Relaxed structures from a DFT study of an O vacancy near the interface of amorphous Al2O3 on amorphous InGa3Zn2O8

They can include metastable forms and reference structures, such as a clean host or a free molecule. Learned potentials proposed many of the starting structures, and made any amorphous part.

A reaction's end (Al52Ga30H2In10O157Zn20), relaxed in r2SCAN:
271
Lattice="11 0 0 0 11 0 0 0 25.3497" pbc="T T T"
Ga 8.339 3.902 0.242
O 7.859 9.374 0.22
O 0.285 9.915 0.289
In 2.507 3.912 0.433
Zn 7.573 0.333 0.702
Zn 3.588 0.619 0.676
O 5.602 7.204 0.758
Ga 9.587 9.091 0.914
Ga 5.501 5.253 0.976
Ga 3.422 7.406 1.021
O 3.65 5.502 1.148
O 5.769 3.189 1.216
O 8.958 5.442 1.178
In 10.984 6.201 1.225
O 1.497 7.742 1.198
O 3.373 9.895 1.535
O 8.906 2.802 1.645
O 3.024 2.289 1.651
Zn 10.86 2.857 1.697
O 0.334 0.983 1.778
Zn 1.468 9.796 1.924
O 8.973 10.552 2.117
O 6.266 0.339 2.156
O 0.77 4.443 2.298
O 9.844 7.793 2.309
Ga 5.974 2.063 2.597
O 5.929 5.459 2.84
Zn 8.319 6.407 2.772
O 3.914 7.773 2.846
O 7.23 7.958 3.124
Ga 10.273 0.337 3.186
Zn 8.622 3.645 3.301
Ga 3.861 9.769 3.328
Ga 2.79 1.98 3.426
Ga 5.607 7.232 3.396
In 7.278 9.981 3.436
O 0.37 9.818 3.615
O 2.708 0.213 3.698
O 4.611 2.475 3.924
O 0.938 6.734 3.858
Ga 10.689 8.084 3.946
O 7.193 2.389 4.012
Zn 4.688 4.542 3.951
Ga 1.241 4.836 4.028
O 9.983 1.862 4.278
O 8.621 5.204 4.313
O 5.396 9.79 4.341
Zn 2.743 7.186 4.408
O 1.795 2.961 4.592
O 3.051 5.248 4.693
O 8.686 10.641 4.862
O 2.976 8.96 5.082
Ga 8.351 1.45 5.249
O 5.187 7.234 5.237
Zn 1.661 10.435 5.181
Ga 5.739 2.41 5.448
O 9.869 7.865 5.545
O 5.843 4.226 5.682
O 0.406 4.708 5.735
Zn 10.656 2.893 5.873
Ga 4.673 8.923 5.964
H 2.475 0.72 6.067
O 6.716 1.06 6.164
In 7.779 5.014 6.236
O 8.73 2.852 6.514
In 2.259 3.968 6.524
Zn 4.745 5.876 6.473
Zn 10.692 6.348 6.563
In 9.162 9.517 6.643
O 0.287 10.163 6.59
H 4.374 2.438 6.848
O 4.702 10.465 7.03
O 7.137 9.068 7.185
O 0.93 2.487 7.436
Zn 1.724 0.574 7.473
O 9.179 5.714 7.514
O 1.267 7.075 7.491
Ga 6.492 10.764 7.567
O 3.499 5.075 7.68
O 6.283 5.946 7.688
Ga 0.801 8.785 7.748
O 4.215 8.064 7.851
O 8.684 0.194 8.076
Ga 4.548 1.969 8.401
In 8.102 2.243 8.531
O 10.092 8.916 8.577
O 2.043 9.751 8.645
O 6.199 1.247 8.746
Zn 2.858 6.722 8.69
Ga 3.921 9.846 8.662
In 6.209 7.816 8.767
O 3.263 0.83 8.907
Ga 5.604 4.839 9.093
Ga 0.408 2.689 9.219
O 7.231 4.012 9.238
Zn 8.871 5.135 9.309
O 9.711 3.235 9.554
O 4.534 3.357 9.611
O 5.619 9.776 9.56
O 0.201 0.865 9.731
Ga 9.59 10.861 9.739
O 1.635 3.941 9.819
O 4.876 6.302 9.978
O 7.789 7.278 9.998
Ga 9.504 7.906 9.99
Zn 1.905 0.093 10.239
O 10.112 6.243 10.416
Zn 6.369 0.293 10.593
O 8.268 1.005 10.566
O 2.12 6.946 10.6
Ga 3.116 3.342 10.79
O 9.767 9.475 11.045
In 0.792 5.38 11.204
O 2.992 9.802 11.165
O 2.467 1.745 11.474
In 9.201 2.584 11.686
Zn 7.855 6.291 11.768
Ga 4.442 6.38 11.776
Ga 2.203 8.323 11.868
O 5.329 1.04 12.045
O 3.551 4.671 12.024
O 0.037 3.527 12.077
O 8.236 4.449 12.146
Zn 3.67 0.168 12.411
O 6.09 6.904 12.423
O 10.314 1.05 12.84
Ga 1.089 1.537 12.759
Ga 9.865 9.116 12.88
O 3.506 7.515 12.957
O 8.528 7.819 12.997
O 0.656 8.346 12.988
O 0.705 5.651 13.301
O 2.004 0.024 13.441
Ga 6.199 1.863 13.405
Ga 6.769 8.245 13.543
O 8.046 2.106 13.622
O 6.004 3.676 13.661
Zn 4.122 4.124 13.757
Al 7.854 4.081 13.83
O 6.607 10.044 13.768
Al 0.195 4.063 13.856
O 1.408 2.767 14.031
Al 0.749 7.082 14.272
O 9.734 10.024 14.469
Ga 9.475 0.943 14.593
O 9.564 4.021 14.59
O 7.525 5.604 14.787
Al 3.782 7.523 14.805
O 4.232 5.718 14.985
O 5.545 1.364 15.116
O 5.8 7.623 15.089
O 3.434 9.32 15.084
Al 2.064 10.482 15.099
O 2.138 6.841 15.273
O 10.383 7.292 15.332
Al 6.514 10.849 15.307
O 3.341 3.444 15.508
Al 5.905 5.798 15.611
Al 8.818 6.5 15.704
Al 1.54 2.517 15.806
O 0.874 4.309 15.832
Al 2.573 5.152 15.843
O 8.098 0.388 15.914
O 10.592 1.914 15.894
O 2.358 0.954 16.022
Al 10.006 9.001 15.974
O 0.751 9.663 16.017
O 8.314 8.214 16.088
Al 4.845 2.708 16.159
Al 9.871 3.578 16.375
O 5.871 4.137 16.47
O 5.8 9.812 16.514
Al 6.646 8.22 16.737
Al 4.132 9.373 16.73
O 9.063 5.202 16.924
O 8.173 2.892 16.956
O 4.126 7.659 17.013
O 6.743 6.38 17.175
Al 7.388 4.446 17.357
Al 8.056 1.229 17.476
O 2.666 5.314 17.593
O 4.41 1.963 17.657
O 1.656 2.587 17.748
Al 1.243 9.646 17.748
O 2.993 10.215 17.653
Al 2.789 1.042 17.902
Al 2.954 6.988 18.14
O 10.28 9.142 18.07
O 10.436 3.496 18.182
O 1.497 7.981 18.224
O 6.632 0.635 18.332
Al 1.296 4.352 18.344
O 9.463 0.837 18.475
Al 0.03 1.82 18.505
O 6.946 8.554 18.464
O 1.005 0.232 18.56
O 0.23 5.755 18.584
Al 9.568 5.085 18.94
Al 7.349 6.85 18.93
Al 10.855 7.461 18.942
O 7.614 4.803 19.08
O 9.098 6.893 19.072
Al 5.235 1.581 19.211
Al 9.553 10.265 19.33
Al 6.475 10.08 19.379
O 3.494 0.965 19.665
O 4.823 9.372 19.653
O 3.552 6.809 19.771
O 6.061 2.934 20.13
O 1.975 4.256 20.07
O 6.058 6.459 20.089
O 0.573 1.917 20.224
O 8.06 10.1 20.223
Al 1.089 0.172 20.461
Al 6.241 4.721 20.529
O 5.806 0.484 20.625
Al 5.001 7.847 20.637
O 2.207 9.765 20.59
O 9.879 4.727 20.665
O 0.282 7.529 20.667
Al 3.883 10.501 20.672
Al 3.029 5.51 20.82
O 10.544 10.336 20.754
Al 1.383 3.044 21.247
O 4.459 4.622 21.389
Al 6.657 1.84 21.487
Al 0.123 5.861 21.524
Al 1.822 8.173 21.534
O 6.344 8.598 21.614
O 1.878 6.256 21.924
O 3.682 8.196 21.884
Al 7.7 9.588 21.888
O 8.341 2.359 21.976
O 7.278 4.893 22.038
Al 8.972 4.233 22.147
O 1.095 0.432 22.261
O 2.768 2.472 22.256
O 0.46 3.965 22.4
O 4.001 10.945 22.485
Al 10.719 10.196 22.58
Al 4.211 3.418 22.668
O 9.189 9.072 22.711
O 5.705 2.484 22.847
O 9.859 6.056 22.757
O 7.189 0.112 22.855
Al 2.566 0.843 23.044
O 0.91 8.855 23.036
O 5.084 6.391 23.448
Al 8.521 1.369 23.462
Al 6.657 5.768 23.46
Al 9.317 7.49 23.547
Al 4.281 7.904 23.489
Al 5.458 10.804 23.531
O 10.024 0.486 23.874
O 9.302 3.798 23.959
Al 0.07 3.97 24.082
O 7.655 7.116 24.059
O 5.448 9.143 24.15
O 4.097 3.508 24.429
O 2.941 8 24.622
O 2.139 0.587 24.699
Al 5.742 2.608 24.772
Al 1.135 8.412 24.789
O 5.161 0.877 24.897
O 7.577 1.93 24.868
O 6.676 4.592 24.855
O 0.965 5.171 24.988
O 10.341 7.72 24.98
O 0.513 2.604 25.112
Al 6.64 8.199 25.079
Al 0.429 0.763 25.238

A reaction's end (Al52Ga30H2In10O157Zn20), relaxed in r2SCAN:
271
Lattice="11 0 0 0 11 0 0 0 25.3497" pbc="T T T"
Ga 8.378 3.906 0.233
O 7.848 9.388 0.228
O 0.27 9.912 0.284
In 2.518 3.91 0.405
Zn 3.628 0.647 0.626
Zn 7.513 0.343 0.747
O 5.618 7.168 0.732
Ga 9.567 9.114 0.923
Ga 5.541 5.207 0.996
Ga 3.439 7.327 0.983
O 3.679 5.465 1.135
O 5.767 3.172 1.24
O 8.931 5.475 1.175
O 1.514 7.735 1.199
In 10.97 6.2 1.251
O 3.032 2.274 1.608
O 9.046 2.837 1.586
Zn 10.976 2.88 1.694
O 0.372 0.99 1.785
O 3.254 10.157 1.757
Zn 1.413 9.722 1.907
O 8.97 10.58 2.14
O 6.243 0.36 2.236
O 0.783 4.494 2.331
O 9.846 7.82 2.31
Ga 6.012 2.111 2.704
O 3.937 7.845 2.744
O 5.972 5.483 2.832
Zn 8.287 6.405 2.789
O 7.244 7.992 3.099
Ga 10.256 0.42 3.187
Zn 8.754 3.717 3.248
Ga 2.886 1.905 3.347
Ga 5.609 7.268 3.336
Ga 3.851 9.84 3.448
In 7.288 10.006 3.497
O 0.357 9.857 3.609
O 7.344 2.535 3.856
O 0.88 6.732 3.899
Ga 10.67 8.106 3.942
O 4.608 2.48 3.99
Zn 4.752 4.511 3.954
Ga 1.284 4.833 4.089
O 2.882 0.322 4.195
Zn 2.764 7.129 4.22
O 9.979 1.9 4.323
O 1.656 2.861 4.335
O 8.697 5.257 4.345
O 5.413 9.68 4.379
O 3.071 5.246 4.556
O 8.695 10.696 4.922
O 2.93 8.866 5.025
Zn 1.589 10.292 5.132
Ga 8.216 1.548 5.157
H 2.1 2.878 5.232
O 5.155 7.162 5.162
O 9.996 8.036 5.621
O 5.784 4.185 5.68
O 0.433 4.676 5.793
O 6.575 1.049 5.928
Ga 5.22 2.391 5.879
Ga 4.604 8.79 5.943
Zn 10.488 2.963 5.97
In 7.707 4.944 6.215
H 2.805 3.05 6.405
Zn 4.726 5.801 6.396
O 8.579 2.839 6.535
Zn 10.594 6.367 6.485
In 9.191 9.641 6.732
O 0.585 10.214 6.731
O 4.546 10.415 6.922
O 7.154 9.179 7.236
In 1.937 4.357 7.29
Ga 6.326 10.807 7.28
O 0.596 2.436 7.549
O 9.185 5.589 7.471
O 1.315 6.854 7.507
O 6.297 6 7.632
Zn 1.403 0.666 7.684
O 4.247 8.049 7.759
Ga 0.904 8.615 7.784
O 3.683 5.242 7.903
Ga 4.463 1.948 8.129
O 8.949 0.266 8.154
O 10.161 8.707 8.433
In 7.978 2.2 8.546
Ga 3.884 9.81 8.599
O 3.095 0.785 8.692
O 6.136 1.082 8.666
In 6.215 7.832 8.751
Zn 3.006 6.874 8.855
O 2.093 9.402 8.909
Ga 5.432 4.838 8.955
O 7.089 4.003 9.156
Zn 8.727 5.136 9.272
Ga 0.249 2.65 9.367
O 4.463 3.232 9.512
O 9.557 3.206 9.641
O 5.434 9.662 9.647
O 1.587 3.949 9.659
O 0.231 0.833 9.876
Ga 9.53 7.872 9.92
Ga 9.547 10.949 9.899
O 4.902 6.332 10.001
O 7.802 7.279 9.967
Zn 1.97 0.019 10.27
O 10.077 6.195 10.385
Zn 6.228 0.232 10.53
O 8.151 0.991 10.632
O 2.104 6.938 10.648
Ga 3.108 3.309 10.719
O 9.792 9.438 10.995
In 0.771 5.387 11.186
O 3.002 9.816 11.321
O 2.43 1.75 11.424
In 9.118 2.602 11.724
Zn 7.856 6.306 11.746
Ga 4.463 6.361 11.788
Ga 2.21 8.313 11.913
O 5.291 1.038 12.049
O 0.047 3.511 12.011
O 3.529 4.64 11.97
O 8.203 4.464 12.167
O 6.101 6.881 12.447
Zn 3.661 0.179 12.519
Ga 1.055 1.551 12.718
O 10.272 1.071 12.819
Ga 9.861 9.095 12.857
O 3.508 7.469 12.978
O 8.518 7.822 12.983
O 0.644 8.336 13.003
O 0.663 5.645 13.285
Ga 6.172 1.861 13.396
O 1.952 0.068 13.468
O 8.012 2.113 13.643
Ga 6.759 8.239 13.551
O 5.97 3.675 13.668
Zn 4.082 4.118 13.729
Al 0.174 4.055 13.83
Al 7.819 4.088 13.846
O 6.589 10.035 13.774
O 1.386 2.77 14.007
Al 0.723 7.063 14.276
O 9.727 10.021 14.442
Ga 9.459 0.937 14.586
O 9.551 4.009 14.572
O 7.51 5.601 14.802
Al 3.765 7.508 14.82
O 4.216 5.7 14.987
O 5.529 1.357 15.113
O 5.785 7.615 15.097
O 3.402 9.317 15.072
Al 2.031 10.484 15.107
O 2.115 6.82 15.268
O 10.361 7.287 15.336
Al 6.501 10.846 15.309
O 3.321 3.431 15.495
Al 5.886 5.79 15.618
Al 8.797 6.501 15.721
Al 1.523 2.508 15.79
O 0.854 4.297 15.826
Al 2.558 5.136 15.841
O 8.093 0.373 15.913
O 10.583 1.906 15.876
O 2.347 0.951 16.027
Al 9.987 9.003 15.958
O 0.723 9.665 16.025
O 8.297 8.22 16.083
Al 4.83 2.704 16.153
Al 9.872 3.575 16.364
O 5.86 4.13 16.476
O 5.78 9.808 16.513
Al 6.63 8.218 16.738
Al 4.111 9.371 16.718
O 8.168 2.882 16.943
O 9.058 5.192 16.921
O 4.1 7.653 16.993
O 6.738 6.377 17.177
Al 7.384 4.433 17.356
Al 8.054 1.222 17.472
O 2.657 5.305 17.588
O 4.403 1.959 17.655
O 1.645 2.582 17.747
O 2.975 10.207 17.65
Al 1.224 9.638 17.755
Al 2.781 1.038 17.902
Al 2.943 6.979 18.138
O 10.275 9.134 18.084
O 10.425 3.487 18.18
O 1.489 7.971 18.223
O 6.628 0.628 18.327
Al 1.294 4.343 18.348
O 9.459 0.834 18.475
Al 0.025 1.817 18.513
O 6.939 8.547 18.463
O 0.996 0.228 18.565
O 0.226 5.743 18.59
Al 9.565 5.071 18.946
Al 7.345 6.843 18.93
Al 10.849 7.451 18.948
O 7.612 4.791 19.079
O 9.094 6.88 19.072
Al 5.233 1.574 19.209
Al 9.553 10.263 19.334
Al 6.473 10.075 19.38
O 4.82 9.362 19.648
O 3.492 0.955 19.663
O 3.557 6.8 19.764
O 6.066 2.921 20.131
O 1.987 4.249 20.066
O 6.061 6.451 20.094
O 0.574 1.915 20.229
O 8.06 10.091 20.219
Al 1.087 0.166 20.463
Al 6.243 4.71 20.532
O 5.807 0.473 20.62
Al 5.003 7.842 20.635
O 2.204 9.757 20.587
O 9.88 4.712 20.671
O 0.281 7.516 20.671
Al 3.883 10.49 20.67
Al 3.038 5.503 20.821
O 10.541 10.335 20.76
Al 1.401 3.037 21.246
O 4.465 4.606 21.388
Al 6.669 1.823 21.487
Al 0.133 5.844 21.532
Al 1.823 8.165 21.532
O 6.343 8.601 21.614
O 1.89 6.258 21.922
O 3.685 8.196 21.882
Al 7.71 9.579 21.886
O 8.349 2.351 21.979
O 7.279 4.885 22.041
Al 8.966 4.22 22.146
O 1.1 0.425 22.259
O 2.782 2.453 22.251
O 0.503 3.984 22.396
O 4.013 10.934 22.483
Al 10.722 10.194 22.586
Al 4.228 3.394 22.664
O 9.195 9.065 22.716
O 7.204 0.107 22.846
O 5.719 2.463 22.848
O 9.868 6.047 22.763
Al 2.574 0.825 23.037
O 0.914 8.848 23.037
O 5.082 6.384 23.432
Al 8.533 1.367 23.476
Al 6.655 5.76 23.465
Al 4.293 7.905 23.483
Al 5.48 10.795 23.518
Al 9.325 7.481 23.552
O 10.041 0.489 23.876
O 9.33 3.779 23.945
Al 0.094 3.974 24.074
O 7.659 7.111 24.054
O 5.458 9.137 24.153
O 4.111 3.482 24.424
O 2.959 8.021 24.634
O 2.155 0.536 24.689
Al 5.771 2.606 24.788
O 6.692 4.562 24.845
Al 1.128 8.403 24.786
O 5.212 0.855 24.9
O 7.592 1.925 24.883
O 0.961 5.182 25
O 10.342 7.716 24.989
O 0.591 2.603 25.081
Al 6.652 8.191 25.083
Al 0.452 0.76 25.241

A reaction's end (Al52Ga30H2In10O157Zn20), relaxed in r2SCAN:
271
Lattice="11 0 0 0 11 0 0 0 25.3497" pbc="T T T"
Ga 8.343 3.89 0.241
O 7.855 9.373 0.232
O 0.273 9.916 0.283
In 2.486 3.902 0.435
Zn 7.541 0.324 0.712
Zn 3.594 0.673 0.669
O 5.626 7.191 0.772
Ga 9.577 9.093 0.926
Ga 5.521 5.229 0.956
Ga 3.411 7.344 0.998
O 3.666 5.473 1.141
O 8.933 5.456 1.15
O 5.782 3.169 1.22
In 10.96 6.198 1.204
O 1.496 7.734 1.18
O 8.927 2.812 1.65
O 3.032 2.296 1.675
Zn 10.879 2.881 1.701
O 3.301 10.082 1.697
O 0.347 1.005 1.766
Zn 1.447 9.707 1.888
O 8.975 10.555 2.139
O 6.266 0.32 2.194
O 0.767 4.487 2.256
O 9.852 7.793 2.323
Ga 5.968 2.053 2.618
O 5.976 5.463 2.798
Zn 8.305 6.37 2.772
O 3.915 7.81 2.772
O 7.261 7.958 3.137
Ga 10.285 0.377 3.159
Zn 8.642 3.623 3.329
Ga 5.611 7.252 3.292
Ga 2.783 1.999 3.446
Ga 3.861 9.84 3.424
In 7.304 9.977 3.481
O 0.379 9.828 3.58
O 0.963 6.725 3.832
O 4.623 2.492 3.945
Zn 4.734 4.545 3.911
Ga 10.717 8.066 3.946
O 7.207 2.368 4.013
Ga 1.234 4.822 4.019
O 2.849 0.318 4.08
O 9.969 1.869 4.278
O 8.68 5.203 4.323
Zn 2.803 7.117 4.336
O 1.636 2.967 4.44
O 5.425 9.754 4.387
O 3.075 5.18 4.667
O 8.741 10.608 4.921
O 2.969 8.902 5.031
O 5.138 7.188 5.13
Zn 1.6 10.302 5.095
Ga 8.371 1.43 5.247
Ga 5.769 2.431 5.475
O 5.898 4.258 5.602
O 10.126 8.027 5.656
O 0.494 4.739 5.779
Zn 10.579 3.013 5.91
Ga 4.642 8.834 5.955
O 6.729 1.007 6.127
In 7.802 5.018 6.256
H 2.915 2 6.435
Zn 4.761 5.843 6.395
O 8.677 2.852 6.502
In 2.328 3.812 6.489
Zn 10.808 6.37 6.654
In 9.185 9.554 6.74
O 0.751 10.408 6.764
H 4.864 2.522 7.036
O 4.601 10.426 7.005
O 7.169 9.102 7.244
Zn 1.882 0.905 7.332
O 0.727 2.532 7.487
O 9.241 5.721 7.494
O 1.422 7.107 7.464
Ga 6.382 10.737 7.461
O 6.308 5.986 7.604
O 3.629 4.964 7.683
O 4.282 8.01 7.748
Ga 0.979 8.829 7.788
O 8.92 0.232 8.12
Ga 4.617 1.907 8.497
In 8.094 2.192 8.53
O 10.223 8.836 8.474
Zn 2.946 6.675 8.677
Ga 3.931 9.739 8.674
O 3.224 0.788 8.812
O 6.24 1.076 8.783
In 6.238 7.764 8.781
Ga 5.491 4.792 8.924
O 7.165 3.99 9.02
O 2.154 9.438 9.007
Ga 0.358 2.699 9.29
Zn 8.845 5.136 9.286
O 9.64 3.234 9.604
O 5.558 9.651 9.627
O 4.569 3.281 9.7
O 1.646 3.926 9.827
O 0.241 0.911 9.928
O 4.872 6.265 9.893
O 7.883 7.196 9.929
Ga 9.596 7.872 9.911
Ga 9.635 10.938 9.852
Zn 1.958 0.05 10.249
O 10.25 6.229 10.31
Zn 6.359 0.177 10.642
O 8.239 0.982 10.619
O 2.332 6.901 10.712
Ga 3.113 3.317 10.818
O 9.787 9.435 10.995
In 0.865 5.382 11.222
O 3.045 9.854 11.328
O 2.489 1.732 11.507
In 9.171 2.603 11.705
Zn 7.759 6.308 11.74
Ga 4.29 6.422 11.679
Ga 2.226 8.372 11.929
O 5.332 1.042 12.049
O 3.503 4.675 12.028
O 0.029 3.53 12.068
O 8.203 4.481 12.13
O 5.988 6.97 12.31
Zn 3.666 0.223 12.528
Ga 1.058 1.545 12.742
O 10.279 1.065 12.842
Ga 9.828 9.08 12.852
O 3.472 7.509 13.028
O 8.456 7.828 12.955
O 0.626 8.328 12.971
O 0.718 5.642 13.312
Ga 6.184 1.893 13.396
O 1.948 0.052 13.485
Ga 6.682 8.25 13.492
O 8.025 2.139 13.626
O 5.983 3.702 13.661
O 6.565 10.049 13.75
Al 0.176 4.061 13.843
Al 7.834 4.104 13.821
Zn 4.109 4.169 13.754
O 1.376 2.767 14.035
Al 0.744 7.078 14.27
O 9.71 10.012 14.435
Ga 9.461 0.941 14.585
O 9.549 4.042 14.581
O 7.501 5.62 14.777
Al 3.754 7.527 14.844
O 4.205 5.721 15.021
O 5.525 1.375 15.106
O 5.781 7.624 15.076
O 3.398 9.334 15.104
Al 2.028 10.492 15.124
O 2.104 6.843 15.312
O 10.355 7.294 15.301
Al 6.489 10.855 15.288
O 3.317 3.446 15.507
Al 5.885 5.8 15.614
Al 8.797 6.503 15.697
Al 1.519 2.516 15.807
O 8.08 0.384 15.898
O 10.569 1.914 15.892
O 0.848 4.303 15.86
Al 2.55 5.149 15.856
Al 9.982 9.001 15.941
O 2.34 0.958 16.045
O 0.71 9.673 16.033
O 8.304 8.218 16.093
Al 4.822 2.712 16.156
Al 9.865 3.586 16.369
O 5.858 4.137 16.469
O 5.78 9.82 16.503
Al 6.629 8.228 16.722
Al 4.111 9.389 16.74
O 8.162 2.89 16.948
O 9.044 5.205 16.918
O 4.11 7.67 17.01
O 6.725 6.388 17.17
Al 7.376 4.44 17.352
Al 8.046 1.227 17.463
O 2.655 5.314 17.605
O 4.395 1.966 17.658
O 2.968 10.216 17.673
O 1.635 2.588 17.762
Al 1.212 9.645 17.764
Al 2.77 1.047 17.912
Al 2.94 6.991 18.139
O 10.272 9.139 18.102
O 10.412 3.497 18.188
O 1.484 7.979 18.231
O 6.621 0.639 18.326
Al 1.279 4.354 18.342
O 9.445 0.836 18.477
Al 0.011 1.824 18.515
O 6.927 8.561 18.453
O 0.985 0.235 18.573
O 0.212 5.755 18.59
Al 9.551 5.084 18.942
Al 7.333 6.857 18.918
Al 10.837 7.463 18.948
O 7.596 4.801 19.076
O 9.079 6.891 19.075
Al 5.224 1.586 19.209
Al 9.54 10.267 19.34
Al 6.466 10.088 19.369
O 3.484 0.97 19.672
O 4.818 9.376 19.66
O 3.545 6.814 19.77
O 6.048 2.938 20.133
O 1.97 4.258 20.069
O 6.05 6.464 20.088
O 0.557 1.919 20.235
O 8.044 10.089 20.225
Al 1.075 0.173 20.468
Al 6.236 4.725 20.524
O 5.801 0.489 20.623
Al 4.992 7.85 20.637
O 2.197 9.766 20.595
O 9.862 4.727 20.668
O 0.266 7.528 20.673
Al 3.874 10.505 20.673
Al 3.023 5.511 20.817
O 10.527 10.346 20.768
Al 1.383 3.045 21.244
O 4.453 4.628 21.4
Al 6.649 1.844 21.485
Al 0.115 5.855 21.523
Al 1.813 8.169 21.529
O 6.328 8.589 21.639
O 1.871 6.259 21.92
O 3.674 8.193 21.888
Al 7.689 9.581 21.891
O 8.332 2.358 21.978
O 7.269 4.893 22.036
Al 8.961 4.227 22.147
O 1.092 0.428 22.268
O 2.765 2.47 22.257
O 0.462 3.974 22.391
O 4.001 10.943 22.489
Al 10.71 10.197 22.585
Al 4.206 3.417 22.674
O 9.181 9.071 22.717
O 9.858 6.05 22.765
O 7.187 0.107 22.858
O 5.699 2.479 22.851
Al 2.564 0.842 23.044
O 0.903 8.851 23.034
Al 8.518 1.366 23.464
Al 6.649 5.767 23.457
O 5.075 6.391 23.481
Al 9.312 7.487 23.546
Al 4.287 7.915 23.488
Al 5.46 10.801 23.532
O 10.025 0.491 23.878
O 9.305 3.787 23.956
Al 0.073 3.983 24.071
O 7.65 7.112 24.056
O 5.449 9.145 24.166
O 4.09 3.492 24.438
O 2.953 8.029 24.636
O 2.144 0.579 24.7
Al 5.749 2.604 24.773
O 6.673 4.571 24.839
Al 1.126 8.408 24.775
O 5.178 0.867 24.907
O 7.582 1.924 24.875
O 0.971 5.191 24.964
O 10.332 7.723 24.983
O 0.538 2.618 25.1
Al 6.644 8.193 25.083
Al 0.434 0.771 25.236
